Relaxed structures from a DFT study of interstitial H at the 30° Shockley partial in Ge (Fd-3m)

They can include metastable forms and reference structures, such as a clean host or a free molecule. Learned potentials proposed many of the starting structures, and made any amorphous part.

The defect in the dipole's cell (Ge576H, charge -1), relaxed in r2SCAN:
577
Lattice="21.4749 -19.7064 0.976 20.3655 19.7064 -0.8394 0 0 16.0607" pbc="T T T"
Ge 12.513 9.427 -0.339
Ge 28.771 10.248 -0.282
Ge 17.223 6.144 -0.164
Ge 26.494 6.959 -0.185
Ge 19.525 9.415 -0.151
Ge 26.471 9.409 -0.196
Ge 14.852 10.243 -0.221
Ge 14.876 12.716 -0.201
Ge 17.278 3.685 -0.094
Ge 24.245 3.682 -0.075
Ge 24.188 6.137 -0.133
Ge 19.545 6.957 -0.134
Ge 21.845 10.232 -0.146
Ge 21.852 12.691 -0.118
Ge 17.22 13.517 -0.127
Ge 24.168 13.511 -0.145
Ge 17.281 15.977 -0.052
Ge 24.206 15.968 -0.08
Ge 21.942 2.859 -0.049
Ge 19.623 16.807 -0.026
Ge 19.748 -0.417 0.088
Ge 15.199 0.403 0.073
Ge 22.048 0.403 0.065
Ge 12.935 -0.432 0.153
Ge 12.969 -2.903 0.286
Ge 26.879 -2.864 0.275
Ge 29.327 -6.947 0.428
Ge 10.746 -6.306 0.459
Ge 31.663 -6.084 0.527
Ge 10.74 -3.899 0.458
Ge 31.663 -3.587 0.471
Ge 8.409 -7.027 0.582
Ge 6.142 -2.896 0.699
Ge 34.038 -2.817 0.868
Ge 6.208 -0.41 0.872
Ge 3.954 0.428 0.969
Ge 41.313 -0.427 1.11
Ge 39.034 0.414 1.172
Ge 4.233 2.887 1.2
Ge 34.297 -0.368 1.324
Ge 6.602 3.688 1.28
Ge 6.648 6.155 1.368
Ge 34.566 3.758 1.487
Ge 34.582 6.198 1.536
Ge 8.997 6.942 1.58
Ge 11.346 10.274 1.64
Ge 32.254 3.01 1.715
Ge 13.711 6.137 1.746
Ge 29.941 7.04 1.701
Ge 29.933 9.47 1.71
Ge 9.6 -0.655 1.792
Ge 11.434 2.809 1.753
Ge 13.754 3.671 1.832
Ge 27.659 6.157 1.818
Ge 16.04 6.959 1.826
Ge 16.028 9.424 1.801
Ge 25.312 10.226 1.821
Ge 25.312 12.676 1.845
Ge 18.456 2.862 1.94
Ge 25.412 2.869 1.94
Ge 20.769 3.68 1.946
Ge 27.706 3.702 1.873
Ge 20.711 6.136 1.884
Ge 23.025 6.954 1.875
Ge 23 9.408 1.859
Ge 18.358 10.235 1.853
Ge 18.376 12.696 1.882
Ge 20.703 13.515 1.9
Ge 30.096 -0.386 2.032
Ge 20.756 15.974 1.973
Ge 23.079 16.804 1.954
Ge 16.286 -0.421 2.135
Ge 23.228 -0.418 2.08
Ge 11.749 0.382 2.133
Ge 18.585 0.407 2.093
Ge 25.516 0.413 2.054
Ge 18.768 -16.818 2.188
Ge 21.089 -15.987 2.169
Ge 21.139 -13.528 2.246
Ge 21.065 -3.692 2.213
Ge 16.421 -2.877 2.226
Ge 23.376 -2.872 2.22
Ge 16.523 -12.691 2.304
Ge 23.464 -12.708 2.263
Ge 16.523 -10.241 2.332
Ge 23.48 -10.247 2.296
Ge 18.834 -9.422 2.293
Ge 25.809 -9.431 2.345
Ge 18.81 -6.968 2.281
Ge 25.798 -6.967 2.325
Ge 14.171 -6.166 2.347
Ge 21.122 -6.148 2.271
Ge 14.128 -3.712 2.292
Ge 28.082 -3.676 2.325
Ge 32.259 0.647 2.349
Ge 28.126 -6.143 2.407
Ge 9.581 -3.012 2.432
Ge 30.403 -2.815 2.406
Ge 30.493 -10.277 2.511
Ge 11.893 -9.46 2.459
Ge 11.88 -7.022 2.481
Ge 32.842 -6.945 2.571
Ge 7.253 -6.218 2.61
Ge 7.276 -3.78 2.653
Ge 35.193 -6.159 2.775
Ge 7.578 0.373 2.8
Ge 35.238 -3.691 2.854
Ge 37.611 -2.895 2.94
Ge 2.85 -0.429 2.972
Ge 0.574 0.415 3.031
Ge 37.91 -0.438 3.167
Ge 35.653 0.395 3.255
Ge 7.8 2.822 3.27
Ge 35.7 2.88 3.443
Ge 10.175 6.081 3.624
Ge 33.429 7.006 3.566
Ge 10.171 3.583 3.686
Ge 31.103 3.884 3.697
Ge 31.09 6.291 3.7
Ge 12.51 6.939 3.725
Ge 12.514 9.424 3.678
Ge 28.78 10.251 3.744
Ge 26.499 6.969 3.832
Ge 26.474 9.419 3.82
Ge 14.853 10.239 3.797
Ge 14.875 12.709 3.82
Ge 14.948 2.854 3.885
Ge 28.871 2.893 3.877
Ge 17.27 3.679 3.925
Ge 24.247 3.686 3.942
Ge 17.216 6.14 3.854
Ge 24.193 6.141 3.884
Ge 19.54 6.955 3.884
Ge 19.523 9.415 3.865
Ge 21.844 10.233 3.871
Ge 21.858 12.693 3.898
Ge 17.215 13.516 3.893
Ge 24.177 13.512 3.871
Ge 24.225 15.972 3.934
Ge 28.917 0.421 4.019
Ge 21.946 2.862 3.966
Ge 17.272 15.977 3.973
Ge 19.611 16.806 3.995
Ge 19.783 -0.415 4.096
Ge 26.646 -0.409 4.093
Ge 15.074 0.401 4.123
Ge 22.075 0.407 4.08
Ge 22.225 -16.817 4.168
Ge 17.636 -15.984 4.222
Ge 24.562 -15.986 4.193
Ge 17.592 -3.698 4.235
Ge 19.893 -2.871 4.209
Ge 12.767 -0.456 4.232
Ge 17.67 -13.526 4.292
Ge 24.621 -13.525 4.274
Ge 19.985 -12.704 4.264
Ge 26.96 -12.713 4.341
Ge 19.993 -10.245 4.297
Ge 22.312 -9.426 4.301
Ge 15.343 -6.975 4.342
Ge 22.292 -6.968 4.287
Ge 17.648 -6.152 4.29
Ge 24.614 -6.152 4.316
Ge 24.561 -3.693 4.25
Ge 12.971 -2.904 4.309
Ge 26.876 -2.859 4.293
Ge 13.066 -10.269 4.432
Ge 26.986 -10.242 4.367
Ge 15.365 -9.425 4.35
Ge 29.335 -6.943 4.441
Ge 29.325 -9.428 4.489
Ge 10.698 -6.173 4.485
Ge 31.674 -6.088 4.538
Ge 10.682 -3.711 4.491
Ge 31.688 -3.593 4.477
Ge 8.401 -7.013 4.605
Ge 6.185 -2.928 4.708
Ge 6.402 -0.46 4.825
Ge 34.083 -2.85 4.863
Ge 4.102 0.405 4.942
Ge 32.322 0.642 4.918
Ge 34.469 -0.416 5.228
Ge 41.257 -0.429 5.157
Ge 38.982 0.412 5.226
Ge 4.254 2.876 5.205
Ge 6.615 3.679 5.276
Ge 6.657 6.15 5.373
Ge 34.589 3.77 5.475
Ge 34.59 6.207 5.548
Ge 32.291 2.991 5.604
Ge 9.002 6.941 5.59
Ge 29.951 7.019 5.746
Ge 29.939 9.454 5.739
Ge 11.345 10.275 5.655
Ge 11.402 2.792 5.784
Ge 13.699 6.125 5.767
Ge 27.66 6.156 5.834
Ge 16.032 6.952 5.845
Ge 16.024 9.418 5.819
Ge 25.31 10.222 5.84
Ge 30.281 -0.354 5.946
Ge 13.736 3.653 5.853
Ge 27.706 3.702 5.883
Ge 20.713 6.137 5.899
Ge 23.025 6.954 5.89
Ge 22.999 9.407 5.875
Ge 18.356 10.232 5.869
Ge 18.376 12.694 5.898
Ge 25.306 12.672 5.868
Ge 20.704 13.516 5.914
Ge 18.461 2.863 5.953
Ge 25.414 2.867 5.956
Ge 20.771 3.681 5.961
Ge 20.759 15.975 5.985
Ge 23.085 16.807 5.963
Ge 16.321 -0.423 6.104
Ge 23.226 -0.417 6.113
Ge 18.609 0.408 6.081
Ge 25.516 0.412 6.096
Ge 18.76 -16.819 6.212
Ge 21.083 -15.985 6.191
Ge 21.065 -3.691 6.23
Ge 16.424 -2.879 6.234
Ge 23.375 -2.872 6.236
Ge 21.135 -13.525 6.265
Ge 16.53 -12.687 6.315
Ge 23.46 -12.701 6.281
Ge 16.525 -10.238 6.347
Ge 23.482 -10.239 6.312
Ge 18.836 -9.42 6.31
Ge 18.81 -6.966 6.3
Ge 25.808 -6.956 6.339
Ge 21.122 -6.147 6.288
Ge 14.133 -3.716 6.314
Ge 28.11 -3.654 6.335
Ge 11.575 0.356 6.257
Ge 11.894 -9.466 6.443
Ge 25.813 -9.422 6.362
Ge 11.884 -7.03 6.442
Ge 14.177 -6.17 6.355
Ge 28.14 -6.127 6.418
Ge 30.446 -2.794 6.407
Ge 30.493 -10.279 6.525
Ge 32.837 -6.945 6.591
Ge 7.245 -6.223 6.639
Ge 9.549 -3.002 6.583
Ge 7.253 -3.787 6.706
Ge 35.187 -6.164 6.795
Ge 35.23 -3.699 6.884
Ge 2.897 -0.424 6.937
Ge 7.396 0.412 6.925
Ge 37.592 -2.889 6.963
Ge 0.61 0.414 7.012
Ge 37.792 -0.422 7.207
Ge 9.531 -0.65 7.258
Ge 35.512 0.438 7.295
Ge 7.764 2.846 7.304
Ge 35.665 2.906 7.465
Ge 10.166 6.086 7.644
Ge 33.428 7.011 7.578
Ge 10.153 3.592 7.708
Ge 31.172 3.702 7.698
Ge 31.136 6.159 7.699
Ge 12.504 6.942 7.743
Ge 12.511 9.427 7.694
Ge 26.496 6.957 7.849
Ge 26.472 9.407 7.836
Ge 14.851 10.241 7.815
Ge 28.774 10.243 7.758
Ge 14.874 12.712 7.839
Ge 14.963 2.852 7.898
Ge 28.883 2.889 7.878
Ge 17.277 3.686 7.939
Ge 17.222 6.144 7.869
Ge 24.189 6.136 7.899
Ge 19.544 6.958 7.899
Ge 19.523 9.416 7.882
Ge 21.843 10.233 7.887
Ge 21.85 12.692 7.916
Ge 17.215 13.52 7.906
Ge 24.166 13.512 7.889
Ge 29.094 0.441 7.982
Ge 21.944 2.858 7.982
Ge 24.247 3.682 7.957
Ge 17.272 15.982 7.986
Ge 24.205 15.969 7.954
Ge 19.615 16.809 8.008
Ge 19.75 -0.417 8.122
Ge 26.779 -0.402 8.07
Ge 15.197 0.403 8.106
Ge 22.05 0.403 8.101
Ge 22.232 -16.819 8.179
Ge 17.617 -15.986 8.239
Ge 24.57 -15.99 8.198
Ge 19.888 -2.872 8.225
Ge 12.933 -0.432 8.185
Ge 17.663 -13.527 8.31
Ge 24.624 -13.528 8.282
Ge 19.98 -12.704 8.281
Ge 19.994 -10.245 8.312
Ge 22.314 -9.424 8.317
Ge 22.299 -6.964 8.301
Ge 17.638 -6.151 8.306
Ge 24.622 -6.145 8.33
Ge 17.586 -3.695 8.252
Ge 24.573 -3.685 8.261
Ge 12.969 -2.904 8.318
Ge 26.894 -2.856 8.302
Ge 26.965 -12.721 8.351
Ge 13.049 -10.25 8.447
Ge 26.987 -10.249 8.38
Ge 15.359 -9.432 8.366
Ge 15.333 -6.981 8.36
Ge 29.324 -9.429 8.503
Ge 29.331 -6.944 8.457
Ge 10.746 -6.307 8.491
Ge 10.74 -3.9 8.49
Ge 31.683 -3.586 8.499
Ge 8.41 -7.03 8.618
Ge 31.664 -6.081 8.556
Ge 6.141 -2.894 8.732
Ge 34.061 -2.82 8.873
Ge 6.206 -0.409 8.906
Ge 3.951 0.428 9.004
Ge 41.28 -0.425 9.147
Ge 34.23 -0.36 9.215
Ge 38.989 0.409 9.216
Ge 4.232 2.887 9.232
Ge 6.601 3.688 9.311
Ge 6.647 6.156 9.399
Ge 34.543 3.761 9.508
Ge 34.58 6.196 9.561
Ge 8.996 6.943 9.61
Ge 32.277 2.883 9.707
Ge 29.968 6.989 9.72
Ge 29.946 9.432 9.734
Ge 11.344 10.277 9.672
Ge 9.601 -0.656 9.825
Ge 11.433 2.81 9.784
Ge 13.71 6.138 9.777
Ge 27.671 6.144 9.843
Ge 16.026 9.425 9.836
Ge 13.753 3.671 9.863
Ge 27.721 3.69 9.898
Ge 20.712 6.135 9.915
Ge 16.039 6.96 9.859
Ge 23.026 6.952 9.906
Ge 23.001 9.407 9.89
Ge 18.356 10.237 9.885
Ge 25.313 10.224 9.852
Ge 18.372 12.698 9.915
Ge 25.312 12.674 9.875
Ge 20.699 13.517 9.932
Ge 30.225 -0.344 10.046
Ge 18.458 2.861 9.97
Ge 25.425 2.863 9.963
Ge 20.771 3.678 9.976
Ge 20.751 15.976 10.005
Ge 23.075 16.805 9.985
Ge 23.264 -0.417 10.099
Ge 18.586 0.406 10.124
Ge 25.568 0.407 10.064
Ge 18.755 -16.822 10.223
Ge 21.079 -15.99 10.202
Ge 21.07 -3.691 10.241
Ge 23.383 -2.872 10.247
Ge 16.287 -0.422 10.166
Ge 11.748 0.382 10.165
Ge 21.134 -13.53 10.278
Ge 16.52 -12.694 10.334
Ge 23.461 -12.709 10.294
Ge 23.48 -10.247 10.326
Ge 18.834 -9.422 10.323
Ge 18.812 -6.968 10.31
Ge 21.125 -6.147 10.3
Ge 14.128 -3.715 10.323
Ge 28.101 -3.668 10.348
Ge 16.42 -2.879 10.257
Ge 16.523 -10.244 10.362
Ge 25.809 -9.43 10.375
Ge 25.802 -6.965 10.354
Ge 14.171 -6.17 10.378
Ge 28.129 -6.136 10.435
Ge 30.415 -2.788 10.422
Ge 30.491 -10.276 10.542
Ge 11.895 -9.468 10.489
Ge 11.881 -7.028 10.511
Ge 9.582 -3.013 10.463
Ge 32.41 0.594 10.545
Ge 32.837 -6.941 10.603
Ge 7.254 -6.219 10.642
Ge 7.276 -3.78 10.684
Ge 35.184 -6.147 10.81
Ge 7.58 0.374 10.831
Ge 35.223 -3.675 10.887
Ge 37.595 -2.884 10.977
Ge 2.837 -0.428 11.003
Ge 0.555 0.415 11.063
Ge 37.828 -0.421 11.217
Ge 35.538 0.41 11.226
Ge 7.8 2.824 11.3
Ge 35.664 2.885 11.469
Ge 33.426 6.993 11.596
Ge 10.171 3.585 11.716
Ge 31.125 3.802 11.685
Ge 10.175 6.083 11.654
Ge 31.103 6.226 11.733
Ge 12.512 9.428 11.709
Ge 12.509 6.942 11.756
Ge 26.478 9.412 11.848
Ge 14.849 10.247 11.83
Ge 28.787 10.235 11.763
Ge 14.949 2.853 11.915
Ge 28.875 2.88 11.91
Ge 17.216 6.139 11.884
Ge 24.2 6.136 11.91
Ge 19.54 6.955 11.913
Ge 26.508 6.961 11.857
Ge 19.523 9.414 11.894
Ge 21.844 10.233 11.9
Ge 14.867 12.721 11.854
Ge 21.858 12.692 11.927
Ge 17.21 13.52 11.924
Ge 24.177 13.512 11.9
Ge 28.961 0.414 12.002
Ge 21.953 2.86 11.993
Ge 17.271 3.678 11.955
Ge 24.257 3.68 11.967
Ge 17.263 15.981 12.002
Ge 24.225 15.972 11.962
Ge 19.603 16.808 12.026
Ge 19.795 -0.416 12.121
Ge 26.684 -0.412 12.118
Ge 22.093 0.405 12.098
Ge 22.218 -16.819 12.199
Ge 24.557 -15.988 12.223
Ge 19.896 -2.872 12.237
Ge 15.074 0.4 12.153
Ge 17.611 -15.991 12.253
Ge 17.662 -13.533 12.323
Ge 24.618 -13.526 12.304
Ge 19.978 -12.708 12.294
Ge 19.99 -10.248 12.327
Ge 22.31 -9.428 12.33
Ge 22.292 -6.969 12.317
Ge 17.648 -6.154 12.319
Ge 24.614 -6.154 12.345
Ge 17.594 -3.699 12.264
Ge 24.564 -3.695 12.277
Ge 12.971 -2.905 12.339
Ge 26.881 -2.865 12.316
Ge 12.767 -0.457 12.263
Ge 26.957 -12.714 12.371
Ge 26.983 -10.245 12.397
Ge 15.362 -9.431 12.38
Ge 15.343 -6.98 12.373
Ge 13.064 -10.28 12.464
Ge 29.322 -9.429 12.519
Ge 29.329 -6.946 12.471
Ge 10.699 -6.177 12.515
Ge 10.683 -3.714 12.521
Ge 31.665 -3.589 12.5
Ge 8.405 -7.024 12.63
Ge 31.663 -6.083 12.57
Ge 6.185 -2.926 12.737
Ge 34.04 -2.824 12.887
Ge 6.402 -0.459 12.852
Ge 4.102 0.407 12.967
Ge 34.336 -0.374 13.238
Ge 41.232 -0.426 13.189
Ge 4.255 2.877 13.234
Ge 38.949 0.414 13.258
Ge 6.616 3.68 13.306
Ge 6.657 6.151 13.402
Ge 34.574 3.762 13.521
Ge 34.586 6.2 13.583
Ge 9.002 6.942 13.62
Ge 32.256 3.032 13.685
Ge 11.345 10.279 13.686
Ge 11.403 2.792 13.813
Ge 13.7 6.125 13.796
Ge 29.956 7.006 13.764
Ge 16.024 9.419 13.847
Ge 29.941 9.444 13.762
Ge 13.736 3.653 13.883
Ge 27.708 3.697 13.913
Ge 20.715 6.135 13.927
Ge 27.662 6.151 13.865
Ge 16.032 6.952 13.874
Ge 23.028 6.951 13.916
Ge 23.001 9.405 13.903
Ge 18.356 10.232 13.898
Ge 25.312 10.22 13.866
Ge 18.377 12.694 13.924
Ge 25.307 12.67 13.895
Ge 20.705 13.515 13.942
Ge 30.118 -0.394 14.036
Ge 18.463 2.861 13.982
Ge 25.415 2.865 13.987
Ge 20.775 3.679 13.987
Ge 20.76 15.975 14.01
Ge 23.087 16.807 13.99
Ge 16.325 -0.423 14.131
Ge 23.231 -0.419 14.138
Ge 18.614 0.407 14.105
Ge 25.523 0.409 14.113
Ge 32.298 0.646 14.064
Ge 18.747 -16.819 14.241
Ge 21.073 -15.987 14.221
Ge 21.13 -13.529 14.294
Ge 16.525 -12.69 14.348
Ge 23.456 -12.705 14.311
Ge 23.477 -10.244 14.343
Ge 18.834 -9.422 14.34
Ge 18.809 -6.967 14.33
Ge 21.122 -6.149 14.318
Ge 14.134 -3.717 14.343
Ge 21.066 -3.692 14.259
Ge 16.425 -2.879 14.263
Ge 23.377 -2.874 14.264
Ge 11.575 0.356 14.286
Ge 16.523 -10.24 14.379
Ge 25.806 -9.43 14.392
Ge 25.797 -6.967 14.371
Ge 14.177 -6.172 14.385
Ge 28.087 -3.678 14.366
Ge 30.41 -2.819 14.441
Ge 11.895 -9.47 14.474
Ge 11.885 -7.033 14.473
Ge 28.127 -6.144 14.45
Ge 30.493 -10.277 14.555
Ge 32.836 -6.938 14.619
Ge 9.549 -3.002 14.612
Ge 7.247 -6.225 14.662
Ge 7.254 -3.789 14.732
Ge 35.18 -6.136 14.828
Ge 35.212 -3.658 14.91
Ge 37.59 -2.884 14.996
Ge 2.901 -0.424 14.96
Ge 0.616 0.415 15.029
Ge 7.396 0.413 14.953
Ge 9.531 -0.649 15.286
Ge 37.792 -0.42 15.262
Ge 35.496 0.41 15.338
Ge 7.765 2.847 15.333
Ge 35.661 2.884 15.502
H 32.564 0.63 15.605
Ge 33.425 7.012 15.614
Ge 10.154 3.592 15.737
Ge 31.134 3.773 15.75
Ge 10.166 6.087 15.673
Ge 31.112 6.212 15.762
Ge 12.505 6.942 15.772
Ge 14.964 2.852 15.926
Ge 28.866 2.893 15.924
Ge 28.983 0.433 16.04
Ge 26.701 -0.41 16.135
Ge 22.233 -16.818 16.204
Ge 24.571 -15.99 16.226
Ge 17.611 -15.988 16.274
Ge 17.66 -13.529 16.341
Ge 24.625 -13.528 16.311
Ge 19.978 -12.707 16.312
Ge 19.991 -10.248 16.343
Ge 22.31 -9.428 16.347
Ge 22.294 -6.968 16.333
Ge 17.638 -6.15 16.336
Ge 17.586 -3.694 16.281
Ge 24.561 -3.692 16.294
Ge 19.889 -2.872 16.254
Ge 26.965 -12.722 16.381
Ge 26.986 -10.25 16.41
Ge 15.359 -9.429 16.397
Ge 15.333 -6.979 16.391
Ge 24.615 -6.151 16.362
Ge 13.049 -10.249 16.481
Ge 29.323 -9.431 16.534
